Relaxed structures from a DFT study of an O vacancy near the interface of amorphous HfO2 on amorphous In3GaZn2O8

They can include metastable forms and reference structures, such as a clean host or a free molecule. Learned potentials proposed many of the starting structures, and made any amorphous part.

A periodic cell (Ga10Hf40In30O159Zn20, charge +2), relaxed in r2SCAN:
259
Lattice="11 0 0 0 11 0 0 0 26.6804" pbc="T T T"
O 4.329 5.722 0.345
In 1.718 9.246 0.281
O 5.064 10.993 0.529
O 3.462 8.243 0.744
Ga 0.835 4.071 0.754
O 10.509 5.384 0.919
In 9.623 1.82 0.956
Zn 5.048 1.869 1.065
O 0.398 7.774 1.144
O 6.972 5.288 1.439
Zn 6.901 7.385 1.439
O 7.426 9.626 1.485
O 8.85 7.323 1.614
In 9.617 9.377 1.805
O 0.56 2.606 1.919
O 0.702 10.196 1.929
In 1.86 0.944 2.014
O 1.924 5.017 2.031
In 4.848 9.485 1.969
In 3.644 6.481 2.126
Zn 7.213 0.407 2.231
In 8.861 5.245 2.321
O 3.545 2.164 2.388
Ga 0.719 6.439 2.417
O 9.229 0.394 2.488
O 6.37 2.245 2.533
Zn 5.898 4.1 2.467
O 9.107 3.183 2.749
O 5.373 7.588 2.78
O 3.131 10.405 2.962
Zn 3 3.766 3.33
O 2.106 7.308 3.323
O 4.569 4.994 3.497
O 5.804 10.683 3.532
O 10.505 5.859 3.678
In 1.554 9.227 3.729
Zn 4.302 0.887 3.761
Zn 7.735 2.389 3.948
O 10.275 9.069 3.907
In 10.954 3.413 3.95
O 0.683 1.288 4.23
O 7.874 5.608 4.226
In 9.965 0.116 4.515
In 5.768 6.551 4.656
In 9.238 7.352 4.656
O 8.021 0.662 4.95
O 1.834 3.814 4.875
O 7.279 8.054 4.931
In 6.655 9.922 5.306
O 3.535 1.425 5.4
O 9.75 3.617 5.628
O 7.021 3.062 5.652
O 3.857 6.868 5.737
Ga 8.048 4.623 5.825
O 1.862 9.191 5.798
In 1.555 1.408 6.158
In 2.617 5.222 6.216
O 4.739 9.726 6.315
O 6.277 5.455 6.353
O 10.726 0.087 6.516
O 9.873 7.968 6.543
Ga 3.397 8.447 6.525
Ga 4.257 0.457 6.783
Zn 5.458 3.56 6.827
In 7.622 1.417 6.932
Zn 0.301 9.2 6.943
O 7.457 10.345 7.208
O 5.563 1.556 7.417
O 8.773 5.331 7.415
O 0.947 5.538 7.37
O 3.79 4.167 7.523
In 10.509 3.979 7.628
O 2.728 0.454 7.789
O 0.833 2.322 7.936
Ga 9.063 7.088 7.888
O 9.055 2.301 8.092
Zn 6.407 6.007 8.157
O 2.964 8.146 8.348
In 10.331 0.57 8.544
O 7.478 7.561 8.744
O 6.344 4.046 8.784
O 0.542 9.732 8.87
Zn 1.244 6.54 8.953
In 7.023 9.69 9.092
O 10.302 7.022 9.26
In 2.653 10.043 9.341
Zn 5.392 1.261 9.4
Zn 2.126 2.073 9.36
In 4.371 4.403 9.572
O 4.882 10.347 9.613
O 7.262 1.131 9.714
In 8.005 3.305 9.74
O 9.082 9.984 9.728
O 10.044 4.23 9.778
O 5.289 6.383 9.836
O 4.006 2.416 9.932
O 2.629 5.534 10.087
Ga 10.525 8.762 10.248
In 3.566 7.409 10.293
O 10.4 1.168 10.516
O 2.31 0.498 10.739
O 1.277 7.732 10.674
Ga 9.771 5.899 10.757
In 6.988 7.087 11.022
O 7.973 5.242 11.088
O 6.618 9.123 11.141
O 1.658 2.971 11.169
In 8.503 0.511 11.25
O 9.147 7.63 11.389
In 10.603 2.989 11.552
O 3.486 9.023 11.578
Ga 5.081 10.072 11.598
Zn 0.771 0.356 11.846
O 8.439 2.696 11.795
In 3.577 1.935 11.968
In 1.99 4.828 11.997
O 10.953 9.601 12.04
O 4.111 4.095 12.13
O 5.425 0.858 12.244
O 10.793 5.16 12.178
In 1.578 8.273 12.689
Zn 8.24 4.341 12.778
O 5.855 6.625 12.773
O 10.839 1.5 13.131
In 9.313 8.78 13.145
O 8.151 10.704 13.078
Ga 4.509 5.512 13.193
O 2.817 6.474 13.202
O 2.623 0.99 13.586
O 5.198 9.816 13.649
O 10.919 7.407 13.797
O 1.264 3.947 13.905
Zn 6.01 8.073 14.051
Hf 6.377 0.397 14.206
O 7.889 8.033 14.338
O 8.99 4.74 14.415
Hf 10.983 5.537 14.406
Zn 3.396 10.361 14.366
Zn 9.75 0.763 14.649
Hf 1.187 2.053 14.68
O 2.289 8.732 14.656
O 5.27 2.029 15.037
O 4.414 5.278 15.018
O 0.456 0.001 15.402
O 8.062 0.506 15.416
Hf 3.146 7.061 15.476
O 10.409 2.564 15.559
Zn 8.291 6.719 15.603
O 4.94 7.973 15.692
O 1.511 5.89 15.844
Hf 5.707 3.916 15.893
O 5.796 10.777 16.134
O 2.474 2.409 16.217
O 10.014 5.934 16.245
O 3.08 10.727 16.296
O 7.434 2.844 16.387
O 6.936 5.446 16.378
Hf 9.187 3.894 16.467
Hf 1.305 9.773 16.704
Hf 4.314 1.197 16.845
O 7.624 7.915 17.129
Hf 5.821 8.957 17.235
Hf 7.786 0.953 17.341
O 2.492 7.861 17.293
O 4.63 3.459 17.389
O 10.788 8.29 17.374
O 0.125 4.12 17.603
Hf 0.636 6.407 17.675
O 9.478 10.704 17.678
Hf 1.994 3.328 17.924
O 9.245 2.127 18.209
O 8.623 4.696 18.236
O 5.925 1.303 18.295
Hf 7.072 6.057 18.376
O 5.287 7.408 18.439
Hf 9.039 8.824 18.361
O 4.492 9.932 18.525
O 7.219 10.065 18.514
O 1.273 10.688 18.479
O 3.359 1.872 18.65
O 2.184 5.191 18.716
O 0.892 2.145 19.135
Hf 10.472 0.581 19.255
O 5.97 4.818 19.338
Hf 3.609 8.178 19.422
Hf 5.242 3.002 19.497
Hf 10.05 3.703 19.456
O 10.679 5.888 19.509
O 8.339 7.209 19.532
O 1.496 7.737 19.753
O 10.013 9.505 20.007
Hf 2.497 0.694 20.108
Hf 5.896 10.719 20.056
O 6.836 2.435 20.517
O 4.514 1.058 20.732
O 9.813 1.961 20.703
O 8.704 4.514 20.741
Hf 1.529 5.795 20.66
O 3.626 6.584 20.669
O 2.71 9.734 20.751
O 5.07 9.052 20.914
O 0.627 0.2 21.015
O 0.483 4.005 21.043
O 4.279 3.697 21.157
Hf 9.29 6.356 21.175
Hf 0.699 9.086 21.216
O 7.332 10.652 21.391
O 2.291 1.937 21.729
O 0.104 6.99 21.89
Hf 7.498 3.486 22.022
Hf 0.305 2.15 22.104
O 8.029 7.615 22.123
Hf 4.395 5.505 22.244
O 6.408 5.199 22.4
O 2.255 5.643 22.548
Hf 3.901 9.14 22.623
Hf 4.144 2.156 22.679
Hf 8.2 9.531 22.692
O 1.961 8.569 22.836
O 10.216 9.404 22.808
O 4.191 0.039 23.128
O 8.85 5.357 23.099
O 6.189 2.358 23.262
O 8.904 2.605 23.289
O 4.801 7.37 23.285
O 4.028 4.054 23.636
O 0.596 0.674 23.736
O 0.444 3.253 23.825
Hf 7.254 6.584 23.828
Hf 1.348 6.869 23.848
O 7.262 8.646 24.287
O 8.611 10.918 24.277
O 3.213 1.838 24.577
Hf 9.73 4.196 24.559
Hf 7.514 1.7 24.701
Hf 10.506 10.244 24.709
O 6.128 0.184 24.938
O 10.924 5.907 24.913
O 3.744 9.194 24.87
O 5.746 5.786 25.014
O 2.799 6.297 25.064
Hf 4.122 0.115 25.28
Hf 1.175 1.885 25.286
O 0.584 8.497 25.255
O 8.049 3.502 25.508
O 8.396 6.261 25.517
Hf 3.86 4.3 25.61
Hf 4.478 7.371 25.614
Hf 7.275 9.877 26.091
O 10.842 0.555 26.22
O 10.601 3.112 26.204
O 9.287 9.138 26.23
O 5.306 3.127 26.336
O 2.169 3.502 26.299
Zn 6.759 4.678 26.312
Hf 10.029 7.106 26.365
O 2.38 0.302 26.522
O 6.03 8.28 26.58
O 7.912 0.953 26.671

A periodic cell (Ga10Hf40In30O159Zn20, charge +1, net moment 1 μB), relaxed in r2SCAN:
259
Lattice="11 0 0 0 11 0 0 0 26.6804" pbc="T T T"
O 4.347 5.744 0.312
In 1.721 9.258 0.268
O 5.076 0.004 0.5
Ga 0.831 4.088 0.742
O 3.479 8.266 0.712
O 10.499 5.397 0.895
In 9.621 1.833 0.953
Zn 5.076 1.872 1.081
O 0.396 7.792 1.121
O 7.007 5.297 1.412
Zn 6.9 7.388 1.41
O 7.403 9.666 1.469
O 8.846 7.346 1.564
In 9.609 9.391 1.79
O 0.582 2.616 1.911
O 0.699 10.221 1.902
In 1.881 0.962 1.987
O 1.94 5.062 1.97
In 4.866 9.513 1.962
In 3.662 6.507 2.102
Zn 7.219 0.409 2.312
In 8.884 5.267 2.335
O 3.576 2.163 2.416
Ga 0.735 6.465 2.402
O 9.23 0.405 2.478
O 6.435 2.272 2.5
Zn 5.933 4.117 2.451
O 5.389 7.611 2.748
O 9.147 3.201 2.763
O 3.13 10.416 2.926
Zn 3.03 3.805 3.287
O 2.12 7.351 3.283
O 4.606 5.023 3.457
O 5.78 10.708 3.554
O 10.506 5.929 3.656
In 1.537 9.257 3.704
Zn 4.239 0.862 3.834
O 10.262 9.089 3.884
Zn 7.754 2.444 3.964
In 10.997 3.385 3.986
O 7.891 5.623 4.234
O 0.693 1.277 4.265
In 9.948 0.126 4.516
In 5.774 6.582 4.656
In 9.242 7.378 4.672
O 1.858 3.962 4.779
O 8.007 0.693 4.94
O 7.286 8.1 4.872
In 6.643 9.945 5.336
O 3.496 1.349 5.491
O 9.799 3.663 5.647
O 7.055 3.105 5.672
O 3.838 6.917 5.662
O 1.858 9.321 5.759
Ga 8.096 4.66 5.858
In 1.541 1.146 6.237
In 2.608 5.274 6.211
O 4.752 9.715 6.344
O 6.324 5.523 6.366
O 10.658 0.04 6.524
Ga 3.361 8.472 6.518
O 9.916 7.933 6.553
Zn 5.506 3.6 6.848
Ga 4.265 0.423 6.9
In 7.634 1.441 6.95
Zn 0.33 9.174 6.982
O 7.472 10.369 7.22
O 5.573 1.58 7.426
O 3.83 4.228 7.48
O 8.826 5.316 7.457
O 1.043 5.512 7.513
In 10.586 3.973 7.675
O 2.75 0.302 7.914
O 0.861 2.248 7.936
Ga 9.162 7.054 7.941
O 9.077 2.329 8.088
Zn 6.39 6.077 8.173
O 2.85 8.079 8.251
In 10.315 0.583 8.57
O 6.352 4.089 8.79
O 7.555 7.575 8.756
O 0.509 9.766 8.865
Zn 1.514 6.698 9.009
In 7.046 9.702 9.116
Zn 2.167 1.916 9.347
O 10.43 7.016 9.285
Zn 5.417 1.318 9.43
In 4.338 4.463 9.512
In 2.665 9.765 9.523
O 4.994 10.383 9.636
O 7.286 1.217 9.744
In 8.021 3.354 9.76
O 10.044 4.234 9.813
O 5.301 6.435 9.837
O 9.067 10.045 9.762
O 3.998 2.461 9.921
Ga 10.53 8.791 10.24
O 2.707 5.597 10.303
O 10.414 1.244 10.518
O 2.337 0.429 10.736
O 1.366 7.987 10.689
Ga 9.834 5.905 10.782
In 7.042 7.088 10.986
O 1.68 2.93 11.247
O 8.011 5.27 11.169
In 3.82 7.139 11.182
O 6.696 9.119 11.214
In 8.532 0.591 11.289
O 9.189 7.652 11.333
In 10.609 3.054 11.615
O 3.573 9.113 11.61
Ga 5.17 10.121 11.599
Zn 0.764 0.385 11.807
O 8.456 2.733 11.827
In 3.562 1.881 11.959
O 10.845 9.676 12.05
In 2.134 4.721 12.186
O 10.925 5.232 12.166
O 5.45 0.902 12.281
O 4.176 3.988 12.265
O 5.478 6.7 12.588
In 1.371 8.312 12.76
Zn 7.937 4.273 12.895
O 10.763 1.456 13.115
In 9.171 8.829 13.074
O 8.134 10.77 13.126
O 2.642 6.552 13.211
Ga 5.265 4.983 13.329
O 2.588 0.946 13.59
O 5.208 9.85 13.663
O 10.734 7.483 13.848
O 1.2 3.873 13.97
Zn 5.888 8.052 13.985
O 7.754 7.821 14.092
Hf 6.313 0.46 14.269
O 9.132 4.63 14.342
Hf 10.984 5.567 14.337
Zn 3.363 10.304 14.323
Zn 9.663 0.659 14.62
Hf 1.078 1.954 14.663
O 2.24 8.707 14.666
O 4.521 5.214 15.03
O 5.245 2.072 15.194
Hf 3.157 6.961 15.325
O 0.377 10.87 15.358
O 7.989 0.461 15.477
Zn 8.392 6.792 15.501
O 10.308 2.406 15.597
O 4.91 7.931 15.671
O 1.528 5.86 15.797
O 5.7 10.733 16.122
O 7.081 5.493 16.234
O 10.038 5.955 16.193
O 2.275 2.154 16.254
Hf 5.709 3.969 16.258
O 3.054 10.621 16.277
O 7.449 2.86 16.431
Hf 9.217 3.898 16.38
Hf 1.288 9.715 16.677
Hf 4.202 1.157 16.809
O 7.646 7.934 17.055
Hf 5.794 8.941 17.192
O 4.15 3.389 17.337
O 2.484 7.782 17.274
Hf 7.774 0.981 17.376
O 10.773 8.263 17.385
O 0.134 4.098 17.54
Hf 0.663 6.378 17.626
O 9.463 10.712 17.692
Hf 2.016 3.269 17.883
O 5.869 1.323 18.247
O 8.686 4.729 18.172
Hf 7.158 6.081 18.206
O 9.227 2.112 18.271
Hf 9.044 8.836 18.347
O 5.957 4.52 18.422
O 5.339 7.362 18.428
O 4.476 9.864 18.515
O 7.185 10.062 18.49
O 1.243 10.658 18.483
O 3.313 1.744 18.676
O 2.151 5.163 18.716
O 0.877 2.15 19.157
Hf 10.468 0.586 19.257
Hf 5.133 2.948 19.419
Hf 10.064 3.706 19.415
Hf 3.59 8.122 19.359
O 10.687 5.885 19.487
O 8.337 7.209 19.483
O 1.501 7.722 19.755
O 9.989 9.486 20.02
Hf 5.864 10.657 20.037
Hf 2.467 0.651 20.133
O 6.778 2.624 20.44
Hf 1.524 5.773 20.628
O 3.647 6.555 20.634
O 4.537 1.059 20.724
O 9.798 1.971 20.721
O 8.675 4.541 20.664
O 2.719 9.7 20.74
O 5.08 9.025 20.92
O 0.611 0.186 21.032
O 4.281 3.768 21.071
O 0.45 4.017 21.054
Hf 9.293 6.362 21.121
Hf 0.691 9.066 21.203
O 7.329 10.685 21.347
O 2.295 1.951 21.719
O 0.095 6.992 21.877
Hf 7.513 3.527 21.997
Hf 0.293 2.164 22.097
O 8.042 7.629 22.084
O 6.397 5.238 22.309
Hf 4.374 5.532 22.254
O 2.248 5.653 22.529
Hf 4.151 2.164 22.644
Hf 3.892 9.15 22.606
Hf 8.209 9.549 22.644
O 1.954 8.577 22.831
O 10.22 9.4 22.802
O 4.182 0.053 23.102
O 8.825 5.338 23.051
O 6.202 2.378 23.212
O 8.926 2.614 23.27
O 4.798 7.387 23.269
O 4.032 4.047 23.606
O 0.598 0.685 23.728
O 0.448 3.268 23.821
Hf 7.254 6.61 23.786
Hf 1.338 6.875 23.828
O 7.266 8.671 24.238
O 8.617 10.932 24.231
Hf 9.726 4.21 24.541
O 3.221 1.852 24.553
Hf 7.531 1.712 24.662
Hf 10.502 10.255 24.694
O 3.75 9.211 24.848
O 6.13 0.208 24.902
O 10.918 5.916 24.893
O 5.747 5.786 24.961
O 2.804 6.304 25.033
O 0.58 8.506 25.242
Hf 4.126 0.134 25.261
Hf 1.173 1.898 25.273
O 8.032 3.524 25.465
O 8.398 6.286 25.462
Hf 3.858 4.309 25.588
Hf 4.484 7.387 25.591
Hf 7.273 9.909 26.072
O 10.847 0.567 26.206
O 10.591 3.123 26.195
O 9.277 9.161 26.21
O 5.289 3.145 26.344
O 2.166 3.516 26.281
Zn 6.749 4.693 26.29
Hf 10.021 7.123 26.35
O 2.389 0.32 26.506
O 6.055 8.281 26.533
O 7.938 0.972 26.614

A periodic cell (Ga10Hf40In30O159Zn20, charge +2), relaxed in HSE06:
259
Lattice="11 0 0 0 11 0 0 0 26.6804" pbc="T T T"
O 4.333 5.78 0.338
In 1.716 9.249 0.281
O 5.05 0.028 0.545
O 3.472 8.286 0.734
Ga 0.832 4.077 0.76
O 10.512 5.397 0.92
In 9.644 1.823 0.959
Zn 5.054 1.896 1.09
O 0.407 7.787 1.134
O 7.011 5.316 1.433
Zn 6.906 7.408 1.434
O 7.444 9.655 1.473
O 8.862 7.354 1.595
In 9.62 9.4 1.802
In 1.891 0.944 1.949
O 0.589 2.595 1.917
O 0.704 10.211 1.924
O 1.933 5.053 1.995
In 4.842 9.516 1.968
In 3.655 6.521 2.117
Zn 7.211 0.42 2.24
In 8.883 5.269 2.33
O 3.546 2.166 2.407
Zn 5.923 4.132 2.445
Ga 0.728 6.456 2.409
O 9.233 0.413 2.49
O 6.411 2.279 2.524
O 9.151 3.211 2.759
O 5.373 7.626 2.775
O 3.114 10.414 2.95
Zn 3.007 3.808 3.287
O 2.114 7.343 3.291
O 4.589 5.032 3.462
O 5.786 10.704 3.538
O 10.496 5.929 3.664
In 1.547 9.241 3.72
Zn 4.253 0.879 3.789
Zn 7.76 2.409 3.948
O 10.27 9.096 3.904
In 10.973 3.396 3.972
O 7.885 5.629 4.228
O 0.638 1.316 4.297
In 9.95 0.122 4.519
In 9.231 7.38 4.649
In 5.765 6.568 4.65
O 1.837 3.921 4.806
O 7.272 8.075 4.91
O 8.015 0.661 4.952
In 6.639 9.929 5.301
O 3.477 1.395 5.431
O 9.761 3.646 5.628
O 7.042 3.072 5.658
O 3.844 6.876 5.734
Ga 8.058 4.639 5.82
O 1.854 9.2 5.788
In 1.519 1.294 6.205
In 2.607 5.229 6.215
O 6.286 5.474 6.335
O 4.727 9.738 6.296
O 10.69 0.045 6.535
O 9.87 7.933 6.542
Ga 3.392 8.457 6.519
Ga 4.251 0.457 6.801
Zn 5.475 3.578 6.825
In 7.609 1.418 6.923
Zn 0.292 9.172 6.949
O 7.411 10.357 7.21
O 5.557 1.566 7.406
O 8.766 5.311 7.427
O 0.954 5.49 7.396
O 3.81 4.208 7.509
In 10.503 3.948 7.625
O 2.731 0.422 7.817
O 0.82 2.285 7.936
Ga 9.063 7.061 7.891
O 9.049 2.271 8.083
Zn 6.412 5.995 8.153
O 2.987 8.167 8.346
In 10.304 0.543 8.558
O 7.48 7.554 8.733
O 6.348 4.041 8.792
O 0.535 9.72 8.88
Zn 1.222 6.478 8.989
In 7.022 9.67 9.087
O 10.293 7.004 9.268
Zn 5.396 1.262 9.396
Zn 2.115 2.05 9.37
In 2.651 10.025 9.367
In 4.369 4.394 9.551
O 4.9 10.353 9.608
O 7.264 1.16 9.736
In 8.009 3.293 9.733
O 9.068 9.982 9.725
O 10.029 4.211 9.771
O 5.283 6.366 9.832
O 4.002 2.42 9.931
O 2.642 5.519 10.106
Ga 10.519 8.749 10.246
In 3.565 7.392 10.267
O 10.388 1.152 10.52
O 2.31 0.484 10.75
O 1.279 7.717 10.664
Ga 9.759 5.883 10.76
In 6.973 7.066 11.016
O 7.971 5.239 11.088
O 6.604 9.092 11.117
O 1.649 2.96 11.166
In 8.494 0.513 11.251
O 9.138 7.621 11.38
In 10.604 2.974 11.542
O 3.492 9.006 11.535
Ga 5.085 10.059 11.585
Zn 0.757 0.341 11.845
O 8.455 2.696 11.789
In 3.581 1.924 11.96
In 2 4.798 12.004
O 10.95 9.576 12.033
O 5.416 0.843 12.241
O 4.102 4.071 12.152
O 10.798 5.14 12.162
In 1.569 8.239 12.671
Zn 8.242 4.329 12.775
O 5.854 6.605 12.768
O 10.849 1.5 13.133
In 9.306 8.76 13.126
O 8.139 10.688 13.059
Ga 4.508 5.498 13.192
O 2.82 6.456 13.191
O 2.642 1.001 13.584
O 5.205 9.81 13.638
O 10.915 7.388 13.772
O 1.271 3.942 13.897
Zn 6.014 8.06 14.044
Hf 6.382 0.388 14.197
O 7.897 8.037 14.337
O 8.996 4.733 14.412
Hf 10.984 5.521 14.391
Zn 3.396 10.355 14.361
O 2.295 8.725 14.611
Zn 9.767 0.78 14.676
Hf 1.203 2.046 14.674
O 5.287 2.03 15.046
O 4.428 5.278 15.015
O 0.474 0.011 15.413
O 8.062 0.522 15.404
Hf 3.139 7.064 15.456
O 10.428 2.58 15.555
Zn 8.297 6.728 15.609
O 4.934 7.971 15.69
O 1.513 5.886 15.825
Hf 5.716 3.919 15.902
O 5.803 10.78 16.132
O 2.481 2.406 16.22
O 10.025 5.933 16.23
O 3.091 10.723 16.296
O 7.443 2.853 16.392
O 6.943 5.449 16.384
Hf 9.199 3.896 16.469
Hf 1.317 9.777 16.719
Hf 4.319 1.205 16.842
O 7.627 7.919 17.138
Hf 5.819 8.957 17.229
Hf 7.787 0.961 17.333
O 2.458 7.869 17.252
O 4.632 3.45 17.386
O 10.781 8.296 17.381
O 0.132 4.129 17.603
Hf 0.636 6.408 17.65
O 9.47 10.718 17.687
Hf 2 3.334 17.918
O 9.253 2.138 18.201
O 8.643 4.715 18.23
O 5.93 1.306 18.298
Hf 7.084 6.063 18.377
O 5.295 7.418 18.442
Hf 9.039 8.836 18.37
O 4.502 9.928 18.528
O 7.215 10.07 18.506
O 1.274 10.701 18.483
O 3.365 1.883 18.652
O 2.182 5.2 18.702
O 0.902 2.158 19.134
Hf 10.478 0.597 19.253
O 5.978 4.814 19.311
Hf 5.249 3.005 19.502
Hf 10.06 3.718 19.453
O 10.697 5.909 19.506
O 8.349 7.22 19.536
Hf 3.644 8.186 19.46
O 1.536 7.758 19.77
O 10.027 9.523 20.005
Hf 5.893 10.724 20.046
Hf 2.498 0.715 20.112
O 6.839 2.449 20.525
Hf 1.543 5.814 20.649
O 4.518 1.067 20.73
O 9.827 1.98 20.696
O 8.709 4.527 20.731
O 3.643 6.568 20.668
O 2.717 9.762 20.766
O 5.06 9.053 20.915
O 0.633 0.221 21.01
O 0.487 4.024 21.036
O 4.307 3.707 21.173
Hf 9.308 6.362 21.168
Hf 0.712 9.105 21.214
O 7.326 10.634 21.379
O 2.301 1.955 21.732
O 0.12 7.006 21.883
Hf 7.502 3.509 22.022
Hf 0.314 2.172 22.098
O 8.056 7.622 22.127
Hf 4.397 5.517 22.265
O 6.415 5.223 22.404
O 2.261 5.658 22.544
Hf 3.901 9.166 22.636
Hf 4.157 2.171 22.686
Hf 8.213 9.538 22.684
O 1.968 8.586 22.837
O 10.229 9.418 22.805
O 4.214 0.061 23.136
O 8.858 5.36 23.084
O 6.202 2.374 23.267
O 8.906 2.625 23.287
O 4.797 7.394 23.281
O 0.596 0.697 23.728
O 4.036 4.063 23.652
O 0.435 3.269 23.826
Hf 7.273 6.595 23.822
Hf 1.355 6.884 23.84
O 7.284 8.655 24.28
O 8.622 10.922 24.265
O 3.214 1.841 24.582
Hf 9.726 4.224 24.567
Hf 7.538 1.711 24.69
Hf 10.521 10.26 24.702
O 10.938 5.927 24.913
O 3.756 9.22 24.86
O 6.142 0.205 24.956
O 5.758 5.821 25.011
O 2.815 6.321 25.052
Hf 4.135 0.134 25.287
Hf 1.174 1.913 25.271
O 0.599 8.518 25.253
O 8.041 3.517 25.491
O 8.426 6.253 25.496
Hf 3.846 4.348 25.619
Hf 4.493 7.405 25.608
Hf 7.305 9.895 26.083
O 10.856 0.577 26.206
O 10.596 3.127 26.211
O 9.309 9.155 26.224
O 2.161 3.523 26.29
Zn 6.759 4.694 26.309
O 5.275 3.197 26.395
Hf 10.037 7.121 26.371
O 2.382 0.3 26.52
O 6.044 8.315 26.57
O 7.949 0.97 26.652
